Relaxed point defects in CdZn3Se4 (I-42m)

Each is one defect in a periodic cell, named by the atoms that it adds and removes. Nearby atoms may have rearranged, and its site needn't be the most stable one. Unless it was free, the lattice is the bulk crystal's, which may come from another functional.

One Se vacancy (Cd6Se23Zn18, charge +2), relaxed in r2SCAN+rVV10:
47
Lattice="2.8796 -8.6387 -5.7377 2.8796 8.6387 -5.7377 8.6387 -2.8796 5.7377" pbc="T T T"
Zn 5.778 -2.897 -8.655
Zn 8.955 -0.376 -8.263
Zn 5.394 3.201 -8.276
Se 4.363 -4.374 -7.275
Se 4.403 1.32 -7.25
Se 7.091 -1.385 -7.223
Zn 6.071 -5.456 -6.066
Cd 2.908 -2.808 -5.753
Cd 8.613 -2.92 -5.675
Zn 5.803 0.04 -5.704
Zn 11.489 -0.006 -5.706
Cd 8.632 2.868 -5.7
Zn 5.756 5.723 -5.71
Se 4.413 -1.323 -4.252
Se 7.059 -4.459 -4.174
Se 12.866 -4.396 -4.203
Se 10.133 -1.354 -4.237
Se 7.141 1.365 -4.212
Se 4.406 4.372 -4.237
Zn 8.687 -5.797 -2.888
Zn 11.467 -2.864 -2.886
Zn 5.732 -2.826 -2.885
Zn 2.869 0.017 -2.921
Zn 5.802 2.889 -2.871
Zn 8.644 0.004 -2.847
Se 9.971 -9.942 -1.524
Se 7.281 -7.256 -1.495
Se 4.272 -4.238 -1.497
Se 9.986 -4.246 -1.528
Se 1.582 -1.544 -1.527
Se 7.279 -1.532 -1.522
Se 4.275 1.476 -1.534
Se 10.019 1.531 -1.51
Se 7.278 4.263 -1.485
Cd 11.235 5.47 -0.32
Zn 8.625 -2.897 -0.032
Cd 5.827 0.011 -0.004
Cd 11.499 -0.017 0.004
Zn 8.642 2.873 -0.013
Se 9.998 -7.237 1.444
Se 7.28 -4.232 1.495
Se 4.273 -1.528 1.456
Se 9.983 -1.543 1.476
Se 7.311 1.517 1.496
Zn 8.628 -5.75 2.837
Zn 5.76 -2.898 2.849
Zn 8.659 -0.03 2.824

One Se vacancy (Cd6Se23Zn18, charge -2), relaxed in r2SCAN+rVV10:
47
Lattice="2.8796 -8.6387 -5.7377 2.8796 8.6387 -5.7377 8.6387 -2.8796 5.7377" pbc="T T T"
Zn 5.61 2.609 -8.902
Zn 5.709 -2.914 -8.487
Se 7.148 -1.213 -7.431
Se 4.297 1.355 -7.173
Se 4.515 -4.605 -7.079
Cd 8.535 -2.774 -5.857
Zn 5.764 -0.058 -5.805
Cd 2.93 -3.012 -5.748
Zn 5.903 -6.354 -5.318
Cd 3.162 -7.876 -4.938
Se 7.126 -4.4 -4.289
Se 10.161 -1.397 -4.27
Se 7.135 1.337 -4.282
Se 12.977 -4.374 -4.244
Se 4.384 -1.387 -4.247
Se 4.394 4.409 -4.23
Zn 5.942 -8.126 -3.64
Zn 8.624 -5.734 -2.856
Zn 5.713 -2.957 -2.887
Zn 11.542 -2.943 -2.885
Zn 8.665 -0.015 -2.909
Zn 5.79 2.878 -2.916
Zn 2.848 -0.066 -2.813
Se 4.104 -4.377 -1.669
Se 7.22 -7.294 -1.594
Se 7.298 -1.573 -1.553
Se 4.321 1.47 -1.571
Se 10.037 -4.286 -1.475
Se 9.972 1.539 -1.496
Se 7.265 4.25 -1.487
Se 10.055 -10.049 -1.393
Se 1.394 -1.321 -1.299
Cd 5.719 -5.743 -0.086
Zn 2.827 -2.9 -0.121
Zn 8.618 -8.605 -0.048
Zn 8.651 -2.906 -0.004
Cd 5.797 -0.055 -0.01
Cd 11.464 0.019 0.062
Zn 8.663 2.932 0.055
Se 4.253 -1.616 1.439
Se 9.879 -7.187 1.54
Se 7.231 -4.239 1.477
Se 9.963 -1.542 1.539
Se 7.292 1.513 1.526
Zn 5.788 -2.842 2.92
Zn 8.64 -5.61 2.983
Zn 8.627 0.002 2.978

One Se vacancy (Cd6Se23Zn18, charge -1, atomic moments summing to 0.6 μB), relaxed in r2SCAN+rVV10:
47
Lattice="2.8796 -8.6387 -5.7377 2.8796 8.6387 -5.7377 8.6387 -2.8796 5.7377" pbc="T T T"
Zn 5.589 2.721 -8.822
Zn 5.743 -2.897 -8.512
Se 7.169 -1.211 -7.414
Se 4.331 1.345 -7.218
Se 4.516 -4.581 -7.087
Cd 2.928 -2.975 -5.767
Cd 8.523 -2.828 -5.838
Zn 5.779 -0.043 -5.791
Zn 5.726 -6.281 -5.382
Cd 3.257 -7.954 -5.039
Se 7.074 -4.467 -4.292
Se 13.024 -4.323 -4.26
Se 4.397 -1.387 -4.256
Se 10.135 -1.399 -4.284
Se 7.111 1.35 -4.248
Se 4.405 4.403 -4.217
Zn 5.742 -8.231 -3.478
Zn 8.64 -5.744 -2.88
Zn 5.722 -2.957 -2.894
Zn 11.531 -2.934 -2.912
Zn 8.655 -0.014 -2.901
Zn 5.756 2.871 -2.853
Zn 2.858 -0.075 -2.823
Se 7.193 -7.282 -1.633
Se 4.115 -4.356 -1.646
Se 7.299 -1.582 -1.556
Se 10.033 -4.278 -1.499
Se 4.273 1.451 -1.494
Se 9.988 1.529 -1.5
Se 7.276 4.251 -1.481
Se 10.095 -10.044 -1.373
Se 1.413 -1.353 -1.317
Zn 8.578 -8.638 -0.09
Cd 5.716 -5.754 -0.06
Zn 2.852 -2.882 -0.076
Zn 8.657 -2.906 -0.005
Cd 5.846 -0.043 -0.002
Cd 11.495 0.016 0.043
Zn 8.703 2.95 0.041
Se 9.88 -7.212 1.473
Se 7.239 -4.239 1.482
Se 4.257 -1.545 1.465
Se 9.991 -1.545 1.524
Se 7.339 1.527 1.524
Zn 5.799 -2.842 2.934
Zn 8.645 -5.643 2.967
Zn 8.659 -0.004 2.955

One Se vacancy (Cd6Se23Zn18, charge +1, atomic moments summing to 0.4 μB), relaxed in r2SCAN+rVV10:
47
Lattice="2.8796 -8.6387 -5.7377 2.8796 8.6387 -5.7377 8.6387 -2.8796 5.7377" pbc="T T T"
Zn 5.728 -2.872 -8.697
Zn 8.872 -0.326 -8.401
Zn 5.447 3.096 -8.408
Se 4.354 -4.391 -7.318
Se 4.373 1.313 -7.269
Se 7.084 -1.389 -7.248
Zn 5.864 -5.656 -5.983
Zn 11.505 -0.042 -5.77
Cd 8.595 -2.94 -5.709
Zn 5.772 0.023 -5.732
Cd 8.626 2.86 -5.726
Cd 3.219 -8.286 -5.481
Se 12.989 -4.287 -4.327
Se 4.381 -1.352 -4.277
Se 10.131 -1.376 -4.264
Se 4.404 4.392 -4.258
Se 7.027 -4.498 -4.24
Se 7.119 1.355 -4.229
Zn 8.666 -5.801 -2.931
Zn 5.72 -2.872 -2.924
Zn 11.502 -2.928 -2.949
Zn 2.827 -0.041 -2.902
Zn 8.643 -0.013 -2.873
Zn 5.772 2.898 -2.882
Se 9.976 -4.253 -1.562
Se 7.261 -1.551 -1.553
Se 4.251 1.463 -1.562
Se 10.059 -10.03 -1.451
Se 7.265 -7.281 -1.542
Se 4.235 -4.26 -1.533
Se 10.012 1.514 -1.523
Se 7.279 4.246 -1.503
Se 1.481 -1.454 -1.443
Cd 11.517 -5.733 -0.048
Zn 2.851 -2.875 -0.033
Zn 8.632 -2.889 -0.047
Cd 5.822 0.022 -0.028
Cd 11.502 -0.013 0.002
Zn 8.722 2.939 -0.024
Se 9.95 -7.229 1.446
Se 4.313 -1.56 1.443
Se 7.331 1.547 1.449
Se 7.281 -4.242 1.47
Se 9.978 -1.537 1.472
Zn 8.587 -0.039 2.827
Zn 8.625 -5.7 2.895
Zn 5.821 -2.901 2.897

One Se vacancy (Cd16Se63Zn48), relaxed in r2SCAN+rVV10:
127
Lattice="0 -11.5182 -11.4755 -11.5182 0 -11.4755 11.5182 0 -11.4755" pbc="T T T"
Se -1.362 -10.163 -30.176
Zn -5.745 -11.512 -28.694
Zn 0.043 -11.502 -28.674
Zn 5.755 -11.505 -28.674
Cd 2.899 -8.663 -28.687
Se -4.414 -10.145 -27.163
Se 1.367 -10.143 -27.157
Se -1.364 -7.091 -27.162
Zn -2.859 -11.502 -25.839
Zn 2.9 -11.508 -25.804
Zn -0.001 -8.611 -25.803
Zn -2.879 -5.725 -25.776
Se 4.257 -9.973 -24.456
Se 1.54 -7.259 -24.456
Se -7.315 -10.003 -24.433
Se -1.521 -9.982 -24.449
Se -4.248 -7.265 -24.426
Se -1.505 -4.201 -24.43
Cd -5.736 -11.51 -22.998
Cd 0.014 -11.503 -22.957
Cd 5.778 -11.5 -22.956
Zn 2.897 -8.618 -22.95
Zn -2.877 -8.626 -22.94
Cd -5.8 -5.802 -22.884
Cd 0.019 -5.737 -22.944
Zn -2.772 -2.77 -22.902
Zn -8.859 -8.965 -22.777
Cd -10.784 -10.955 -22.407
Se -4.24 -10 -21.451
Se -7.392 -7.41 -21.469
Se -4.202 -4.205 -21.474
Se -1.32 -1.326 -21.539
Se 1.535 -9.982 -21.449
Se 7.295 -9.982 -21.441
Se -1.507 -7.27 -21.447
Se 4.251 -7.255 -21.441
Se 1.534 -4.208 -21.439
Zn -2.864 -11.5 -20.092
Zn 2.899 -11.501 -20.092
Zn -5.778 -8.652 -20.098
Zn 0.014 -8.624 -20.082
Zn 5.776 -8.618 -20.089
Zn -2.866 -5.737 -20.098
Zn 2.881 -5.736 -20.08
Zn -0.035 -2.833 -20.123
Zn 11.217 -8.348 -19.823
Se -7.166 -10.187 -18.772
Se -7.101 -4.413 -18.755
Se 1.367 -1.304 -18.762
Se -1.34 -10.154 -18.718
Se 4.421 -10.146 -18.718
Se -10.142 -7.086 -18.679
Se -4.401 -7.121 -18.749
Se 1.372 -7.107 -18.709
Se 7.12 -7.086 -18.703
Se -1.332 -4.392 -18.725
Se 4.404 -4.378 -18.702
Se -4.374 -1.342 -18.734
Zn 0.023 -11.497 -17.195
Cd -2.878 -8.635 -17.228
Cd 2.881 -8.648 -17.206
Cd 8.618 -8.617 -17.183
Zn -5.746 -5.76 -17.234
Zn 0.015 -5.761 -17.195
Zn 5.758 -5.733 -17.185
Cd -2.872 -2.886 -17.233
Cd 2.871 -2.847 -17.224
Se -4.356 -10.168 -15.682
Se 1.373 -10.153 -15.685
Se -7.107 -7.116 -15.724
Se -1.341 -7.139 -15.695
Se 4.401 -7.112 -15.697
Se -4.388 -4.406 -15.721
Se 1.386 -4.402 -15.692
Se 7.13 -4.376 -15.688
Se -10.151 -4.341 -15.674
Se -7.114 -1.363 -15.723
Se -1.346 -1.351 -15.731
Se 4.409 -1.356 -15.691
Zn -5.728 -8.628 -14.363
Zn -2.863 -5.766 -14.356
Zn -8.621 -5.739 -14.361
Zn -5.752 -2.879 -14.363
Zn 0.017 -2.865 -14.36
Zn -0.02 -8.664 -14.279
Zn 5.734 -8.622 -14.309
Zn 2.891 -5.786 -14.3
Zn 5.786 -2.862 -14.304
Zn -11.486 -2.794 -14.265
Zn -8.65 -0.053 -14.319
Zn -2.769 -11.461 -14.239
Se -4.202 -7.293 -12.974
Se -7.266 -4.229 -12.981
Se -1.51 -4.227 -12.994
Se 4.256 -4.244 -12.951
Se -4.212 -1.522 -13.005
Se 1.534 -1.515 -12.977
Se 7.324 -1.496 -12.958
Se 1.562 -7.36 -12.913
Se -10.058 -1.395 -12.85
Se -1.324 -10.087 -12.789
Zn -2.833 -8.7 -11.515
Cd -5.731 -5.756 -11.483
Cd 0.049 -5.745 -11.529
Zn -8.661 -2.852 -11.523
Zn -2.859 -2.862 -11.487
Zn 2.896 -2.867 -11.473
Se -1.56 -7.202 -10.008
Se -4.244 -4.195 -9.973
Se 1.528 -4.228 -9.972
Se -7.257 -1.514 -10.012
Se -1.509 -1.506 -9.975
Se 4.254 -1.505 -9.975
Zn 2.897 -5.77 -8.656
Zn -8.668 0.001 -8.743
Zn 8.672 -0.031 -8.675
Zn -2.9 -5.688 -8.584
Zn 0.016 -2.856 -8.613
Zn 5.787 -2.865 -8.627
Zn -5.762 -2.849 -8.586
Se -1.352 -4.358 -7.219
Se -4.397 -1.327 -7.233
Se 1.37 -1.336 -7.244
Cd 2.896 -2.886 -5.775
Zn -0.004 -5.697 -5.686
Cd -2.872 -2.833 -5.711
Se -1.339 -1.328 -4.207

One Se vacancy (Cd6Se23Zn18, charge +2), relaxed in HSE06:
47
Lattice="2.8796 -8.6387 -5.7377 2.8796 8.6387 -5.7377 8.6387 -2.8796 5.7377" pbc="T T T"
Zn 5.778 -2.904 -8.663
Zn 8.957 -0.384 -8.258
Zn 5.4 3.2 -8.284
Se 4.357 -4.37 -7.281
Se 4.393 1.328 -7.25
Se 7.084 -1.396 -7.217
Zn 6.072 -5.454 -6.077
Cd 2.905 -2.811 -5.756
Cd 8.613 -2.924 -5.675
Zn 5.793 0.042 -5.707
Zn 11.49 -0.011 -5.708
Cd 8.635 2.873 -5.695
Zn 5.749 5.732 -5.705
Se 4.403 -1.327 -4.252
Se 7.068 -4.451 -4.185
Se 12.873 -4.392 -4.205
Se 10.126 -1.356 -4.236
Se 7.142 1.363 -4.21
Se 4.405 4.359 -4.241
Zn 8.689 -5.799 -2.896
Zn 11.467 -2.865 -2.89
Zn 5.73 -2.828 -2.888
Zn 2.866 0.02 -2.916
Zn 5.799 2.883 -2.867
Zn 8.638 5.74 -2.883
Zn 8.649 0.008 -2.836
Se 9.981 -9.95 -1.523
Se 7.283 -7.252 -1.492
Se 4.269 -4.231 -1.488
Se 9.985 -4.248 -1.527
Se 1.575 -1.538 -1.527
Se 7.273 -1.529 -1.522
Se 4.278 1.47 -1.531
Se 10.031 1.526 -1.499
Se 7.272 4.261 -1.481
Cd 11.245 5.479 -0.313
Zn 8.624 -2.892 -0.03
Cd 5.828 0.015 -0.006
Cd 11.499 -0.018 0.007
Zn 8.649 2.877 -0.016
Se 9.995 -7.231 1.44
Se 7.281 -4.229 1.499
Se 4.283 -1.525 1.451
Se 9.989 -1.54 1.472
Se 7.318 1.516 1.491
Zn 8.625 -5.749 2.843
Zn 8.66 -0.032 2.82

One Se vacancy (Cd6Se23Zn18, charge +1, atomic moments summing to 0.4 μB), relaxed in HSE06:
47
Lattice="2.8796 -8.6387 -5.7377 2.8796 8.6387 -5.7377 8.6387 -2.8796 5.7377" pbc="T T T"
Zn 5.725 -2.877 -8.701
Zn 8.867 -0.321 -8.398
Zn 5.459 3.093 -8.418
Se 4.342 -4.384 -7.315
Se 4.374 1.317 -7.268
Se 7.08 -1.399 -7.247
Zn 5.863 -5.651 -5.988
Zn 11.504 -0.039 -5.769
Cd 8.592 -2.939 -5.71
Zn 5.776 0.023 -5.732
Cd 8.628 2.861 -5.73
Cd 3.209 -8.294 -5.498
Se 12.994 -4.285 -4.327
Se 4.382 -1.356 -4.279
Se 10.128 -1.381 -4.267
Se 4.409 4.387 -4.258
Se 7.025 -4.487 -4.243
Se 7.125 1.358 -4.232
Zn 11.506 -2.928 -2.953
Zn 8.658 -5.805 -2.932
Zn 5.714 -2.872 -2.917
Zn 2.826 -0.047 -2.905
Zn 8.647 -0.013 -2.873
Zn 5.773 2.89 -2.88
Se 9.982 -4.261 -1.568
Se 7.257 -1.544 -1.552
Se 4.248 1.455 -1.56
Se 7.259 -7.276 -1.535
Se 4.239 -4.268 -1.527
Se 10.016 1.513 -1.522
Se 7.272 4.256 -1.506
Se 10.068 -10.022 -1.442
Se 1.487 -1.444 -1.433
Zn 8.63 -2.894 -0.052
Cd 11.514 -5.735 -0.044
Zn 2.857 -2.874 -0.032
Cd 5.82 0.023 -0.026
Cd 11.502 -0.014 0.004
Zn 8.719 2.945 -0.031
Se 9.948 -7.223 1.447
Se 4.316 -1.559 1.449
Se 7.277 -4.245 1.47
Se 9.978 -1.542 1.466
Se 7.333 1.548 1.452
Zn 8.589 -0.044 2.826
Zn 8.627 -5.691 2.905
Zn 5.83 -2.897 2.907

One Se vacancy (Cd6Se23Zn18), relaxed in HSE06:
47
Lattice="2.8796 -8.6387 -5.7377 2.8796 8.6387 -5.7377 8.6387 -2.8796 5.7377" pbc="T T T"
Zn 5.699 -2.89 -8.639
Zn 5.458 3.1 -8.433
Se 7.105 -1.338 -7.299
Se 4.36 1.334 -7.261
Se 4.416 -4.486 -7.232
Cd 8.548 -2.938 -5.76
Zn 11.492 -0.074 -5.823
Zn 5.773 0.003 -5.741
Cd 8.641 2.838 -5.735
Zn 5.52 -6.083 -5.626
Cd 3.584 -8.097 -5.241
Se 6.991 -4.538 -4.316
Se 13.088 -4.241 -4.344
Se 4.376 -1.387 -4.29
Se 10.113 -1.402 -4.288
Se 7.11 1.358 -4.222
Se 4.405 4.396 -4.24
Zn 5.737 -8.682 -2.996
Zn 5.748 -2.919 -2.951
Zn 11.537 -2.945 -2.985
Zn 8.615 -5.787 -2.945
Zn 2.861 -0.062 -2.865
Zn 8.651 -0.02 -2.877
Zn 5.745 2.888 -2.837
Se 7.216 -7.307 -1.592
Se 9.998 -4.27 -1.578
Se 7.262 -1.561 -1.554
Se 4.239 -4.27 -1.527
Se 4.212 1.487 -1.503
Se 10.015 1.513 -1.509
Se 7.287 4.253 -1.489
Se 10.151 -10.08 -1.356
Se 1.467 -1.426 -1.4
Cd 11.534 -5.787 -0.088
Zn 2.865 -2.855 -0.024
Zn 8.652 -2.9 -0.045
Cd 5.808 0.021 -0.044
Cd 11.491 -0.008 0.034
Zn 8.751 2.971 0.018
Se 9.924 -7.223 1.433
Se 7.258 -4.234 1.472
Se 4.306 -1.529 1.477
Se 9.983 -1.549 1.493
Se 7.333 1.542 1.461
Zn 8.63 -5.67 2.921
Zn 8.586 -0.033 2.887
Zn 5.844 -2.847 2.957

One Se vacancy (Cd6Se23Zn18, charge -1, atomic moments summing to 0.5 μB), loosely relaxed in HSE06:
47
Lattice="2.8796 -8.6387 -5.7377 2.8796 8.6387 -5.7377 8.6387 -2.8796 5.7377" pbc="T T T"
Zn 5.601 2.727 -8.814
Zn 5.741 -2.898 -8.506
Se 7.172 -1.209 -7.418
Se 4.328 1.34 -7.229
Se 4.509 -4.582 -7.093
Cd 2.926 -2.977 -5.769
Cd 8.524 -2.826 -5.841
Zn 5.774 -0.041 -5.795
Cd 2.857 2.893 -5.694
Zn 5.717 -6.272 -5.388
Cd 3.24 -7.968 -5.048
Se 7.081 -4.471 -4.3
Se 13.03 -4.327 -4.256
Se 4.393 -1.39 -4.259
Se 10.129 -1.396 -4.284
Se 7.114 1.347 -4.255
Se 4.405 4.406 -4.212
Zn 5.745 -8.253 -3.459
Zn 8.642 -5.747 -2.883
Zn 5.725 -2.961 -2.905
Zn 11.527 -2.939 -2.921
Zn 8.653 -0.015 -2.895
Zn 5.759 2.868 -2.855
Zn 2.863 -0.073 -2.821
Se 7.189 -7.277 -1.629
Se 4.132 -4.35 -1.638
Se 7.294 -1.589 -1.553
Se 10.033 -4.282 -1.5
Se 4.271 1.455 -1.487
Se 9.995 1.528 -1.499
Se 7.272 4.257 -1.485
Se 10.104 -10.041 -1.362
Se 1.412 -1.343 -1.317
Zn 8.578 -8.635 -0.087
Cd 5.717 -5.752 -0.06
Zn 2.848 -2.88 -0.079
Zn 8.662 -2.904 0
Cd 5.845 -0.044 -0.004
Zn 8.704 2.952 0.036
Se 9.885 -7.214 1.475
Se 7.231 -4.233 1.484
Se 4.259 -1.55 1.458
Se 9.996 -1.54 1.533
Se 7.337 1.525 1.518
Zn 5.801 -2.83 2.942
Zn 8.645 -5.637 2.967
Zn 8.654 -0.004 2.955

One Se vacancy (Cd6Se23Zn18, charge -2), relaxed in HSE06:
47
Lattice="2.8796 -8.6387 -5.7377 2.8796 8.6387 -5.7377 8.6387 -2.8796 5.7377" pbc="T T T"
Zn 5.608 2.607 -8.9
Zn 5.706 -2.912 -8.471
Se 7.156 -1.215 -7.434
Se 4.293 1.345 -7.177
Se 4.512 -4.611 -7.073
Cd 8.534 -2.773 -5.858
Zn 5.76 -0.065 -5.809
Cd 2.929 -3.013 -5.75
Zn 5.892 -6.337 -5.321
Cd 3.135 -7.896 -4.956
Se 7.132 -4.396 -4.296
Se 10.161 -1.395 -4.272
Se 7.137 1.333 -4.287
Se 12.981 -4.384 -4.243
Se 4.379 -1.396 -4.248
Se 4.388 4.419 -4.218
Zn 5.95 -8.124 -3.626
Zn 8.626 -5.729 -2.862
Zn 5.717 -2.961 -2.895
Zn 11.543 -2.95 -2.893
Zn 8.667 -0.016 -2.901
Zn 5.791 2.878 -2.917
Zn 2.85 -0.064 -2.817
Se 4.113 -4.375 -1.671
Se 7.224 -7.279 -1.585
Se 4.316 1.472 -1.567
Se 10.04 -4.29 -1.473
Se 7.296 -1.579 -1.549
Se 9.977 1.543 -1.491
Se 7.26 4.259 -1.491
Se 10.063 -10.053 -1.392
Se 1.397 -1.313 -1.293
Zn 8.623 -8.607 -0.051
Cd 5.72 -5.738 -0.089
Zn 2.829 -2.902 -0.119
Zn 8.657 -2.905 0.002
Cd 5.799 -0.055 -0.014
Cd 11.466 0.02 0.064
Zn 8.653 2.932 0.052
Se 4.25 -1.614 1.433
Se 9.885 -7.186 1.53
Se 7.228 -4.237 1.482
Se 9.964 -1.533 1.547
Se 7.286 1.508 1.523
Zn 5.786 -2.835 2.922
Zn 8.647 -5.611 2.982
Zn 8.626 0.004 2.981
